Relaxed structures: GaAs0.0625P0.9375/Al0.75Ga0.25P0.5625Sb0.4375 on In0.375Al0.625P(001)

Each layer is strained to the substrate's lattice, and an alloy is one quasirandom cell.

Bulk GaAs0.0625P0.9375, strained in its (001) plane (GaAs0.0625P0.9375), relaxed in r2SCAN+rVV10:
{"group": "P-4m2", "cell": {"a": 7.951, "c": 10.581}, "sites": [["As", "1a", 0, 0, 0], ["Ga", "4j", 0, 0.2499, 0.6249], ["Ga", "4j", 0, 0.2555, 0.1282], ["Ga", "4k", 0.2504, 0.5, 0.8749], ["Ga", "4k", 0.2509, 0.5, 0.376], ["P", "1b", 0.5, 0.5, 0], ["P", "1c", 0.5, 0.5, 0.5], ["P", "1d", 0, 0, 0.5], ["P", "2g", 0, 0.5, 0.5001], ["P", "2g", 0, 0.5, 0.9998], ["P", "8l", 0.2508, 0.2509, 0.2511]]}

Bulk Al0.75Ga0.25P0.5625Sb0.4375, strained in its (001) plane (12 Al, 4 Ga, 9 P and 7 Sb atoms), relaxed in r2SCAN+rVV10:
32
Lattice="7.9507 0 0 0 7.9507 0 0 0 11.7337" pbc="T T T"
Al 0.16 7.781 0.752
Al 3.792 7.794 0.781
Al 0.011 4.126 0.902
Ga 3.967 4.08 0.913
P 1.975 4.033 2.245
P 5.984 4.074 2.238
Sb 5.966 7.914 2.238
P 1.959 7.873 2.261
Ga 1.906 1.993 3.505
Al 6.123 2.177 3.626
Al 1.986 5.94 3.664
Al 5.955 5.829 3.808
P 0.073 2.05 5.036
P 0.043 5.917 5.04
Sb 3.962 2.025 5.084
P 3.924 5.894 5.058
Al 0.018 7.94 6.29
Al 0.145 4.013 6.46
Ga 3.971 7.772 6.451
Ga 3.817 4.127 6.609
P 1.937 4.105 8.011
Sb 5.983 4.053 8.026
Sb 6.008 7.838 8.014
Sb 1.954 7.896 8.031
Al 1.976 2.19 9.341
Al 5.949 1.968 9.522
Al 1.969 5.826 9.662
Al 5.973 5.943 9.834
Sb 0.051 2.026 11.079
Sb 3.9 2.016 11.076
P 0.053 5.9 11.085
P 3.92 5.9 11.097

A superlattice of the two layers (18 Al, 2 As, 30 Ga, 37 P and 9 Sb atoms), relaxed in r2SCAN:
96
Lattice="7.9507 0 0 0 7.9507 0 0 0 33.4739" pbc="T T T"
Ga 7.907 0.003 0.475
Ga 0.026 3.972 0.556
Ga 4.027 7.831 0.586
Ga 3.947 4.075 0.674
P 5.988 3.986 1.919
As 1.966 7.937 1.906
P 5.992 7.932 1.91
P 1.96 3.994 1.967
Ga 5.967 1.987 3.243
Ga 1.986 2.021 3.287
Ga 1.957 5.934 3.32
Ga 6 5.958 3.27
P 3.985 1.99 4.593
P 7.944 1.989 4.602
P 3.987 5.96 4.589
P 7.943 5.96 4.647
Ga -0.001 0.008 5.944
Ga 3.983 3.976 5.929
Ga 7.946 3.966 5.948
Ga 3.978 7.95 5.925
P 1.992 0.002 7.266
P 5.96 0.003 7.261
P 1.993 3.972 7.268
P 5.96 3.972 7.262
Ga 1.992 1.986 8.604
Ga 5.961 1.992 8.584
Ga 1.989 5.964 8.601
Ga 5.963 5.959 8.58
P 3.989 1.989 9.92
P 7.939 1.99 9.92
P 3.988 5.961 9.921
P 7.939 5.961 9.921
Ga 4.022 0.002 11.24
Ga 7.907 0 11.246
Ga 3.989 3.973 11.251
Ga 7.937 3.975 11.256
As 1.995 0.006 12.615
P 5.959 0.002 12.621
P 1.991 3.974 12.555
P 5.959 3.974 12.609
Ga 2 5.888 13.939
Ga 5.953 5.958 13.948
Ga 5.962 1.994 13.965
Ga 1.988 2.069 13.959
P 0.013 2.019 15.297
P 3.96 2.021 15.302
P 0.017 5.933 15.253
P 3.96 5.935 15.305
Al 0.114 7.928 16.539
Al 3.844 0.007 16.584
Al 0.004 4.002 16.647
Ga 3.978 3.973 16.694
P 1.969 3.989 18.004
P 5.996 4.013 18.022
P 1.958 7.93 18.012
Sb 5.974 7.947 18.082
Ga 1.901 1.995 19.324
Al 1.985 5.946 19.391
Al 6.131 2.181 19.485
Al 5.963 5.805 19.567
P 0.054 5.914 20.81
P 3.921 5.887 20.818
Sb 3.955 2.025 20.908
P 0.084 2.052 20.875
Al 0.022 7.925 22.099
Ga 3.971 7.754 22.243
Al 0.15 4.027 22.27
Ga 3.813 4.139 22.407
P 1.941 4.112 23.824
Sb 5.979 4.057 23.838
Sb 6.005 7.83 23.823
Sb 1.96 7.891 23.841
Al 1.981 2.193 25.153
Al 5.946 1.964 25.338
Al 1.971 5.826 25.48
Al 5.971 5.942 25.657
Sb 0.056 2.028 26.899
Sb 3.895 2.017 26.905
P 0.057 5.896 26.904
P 3.913 5.899 26.925
Al 0.174 7.774 28.305
Al 3.776 7.792 28.347
Al 0.014 4.131 28.469
Ga 3.958 4.083 28.488
P 1.964 4.043 29.845
P 5.985 4.085 29.805
Sb 5.972 7.897 29.764
P 1.951 7.862 29.852
Ga 1.87 1.989 31.097
Al 6.124 2.154 31.143
Al 1.98 5.943 31.301
Al 5.958 5.85 31.38
P 0.019 2.022 32.602
Sb 3.98 2.01 32.597
P 0.008 5.93 32.664
P 3.958 5.92 32.68
